Crystal record: FeTlO3 (R-3)

FeTlO3 was derived from OsTlO3 (R-3; itself a constructed crystal) by replacing Os by Fe.

How was it computed?
The geometry is from r2SCAN (VASP, 520 eV cutoff) under symmetry constraints. Single-point runs followed with PBEsol+SOC (VASP) and MN15-L (VASP). Values from PBEsol (VASP) follow a separate relaxation.

Computing times, on virtual CPUs of a shared AMD EPYC server
Method | k-points | One run
r2SCAN (VASP) | 7×7×7 | not given
r2SCAN (GPAW) | 7×7×7 | 20 min on 8 CPUs
PBEsol (VASP) | 7×7×7 | not given
PBEsol+SOC (VASP) | 7×7×7 | not given
MN15-L (VASP) | 7×7×7 | not given
SCAN (VASP) | 7×7×7 | not given
HSE12 (VASP) | 4×4×4 | not given
HSE06 (VASP) | 6×6×6 | not given
One run is the wall time to compute the 10-atom cell from scratch, at fixed geometry with those k-points, plus any analysis of its bands, orbitals and charges, which differs between methods. HSE06 (VASP) takes its exact exchange from every second k-point along each axis.

r2SCAN tends to overstate a metal's moments. MN15-L is a nonseparable meta-GGA of the Minnesota family, fitted mostly to molecules. The density of states is a broadened average over interpolated bands, and can be 20% or more from the value at the Fermi level itself. Bulk FeTlO3 was computed with parallel spins. At its relaxed geometry under PBEsol, one antiparallel start ends about 135 meV per magnetic atom lower, so the moment, gap and stability given are not the ground state's. That test may not hold for r2SCAN, which finds much larger moments.

What does the calculation predict?
Property | r2SCAN | PBEsol | PBEsol+SOC | MN15-L
Formation energy (eV/atom) | −1.127 | −1.056 | n/a | n/a
Spin moment per atom (μB) | 0.57 | 0.46 | 0.52 | 0.62
Volume per atom (Å³) | 14.56 | 13.76 | n/a | n/a
Density of states within 0.4 eV of E_F (states/eV per atom) | 0.24 | 0.46 | 0.39 | 0.24

It has no band gap in r2SCAN, and the states at the Fermi level are mainly Fe d. It has none in HSE06 either. The machine-learned potential SevenNet-l3i5 has no result, as it relaxes the crystal to another structure.

Where are the atoms?
data_FeTlO3
_symmetry_space_group_name_H-M 'R-3'
_symmetry_Int_Tables_number 148
_cell_length_a 4.915
_cell_length_b 4.915
_cell_length_c 20.881
_cell_angle_alpha 90
_cell_angle_beta 90
_cell_angle_gamma 120
loop_
_atom_site_label
_atom_site_fract_x
_atom_site_fract_y
_atom_site_fract_z
O1 0.0487 0.3337 0.2839
Fe1 0 0 0.3331
Tl1 0 0 0.1195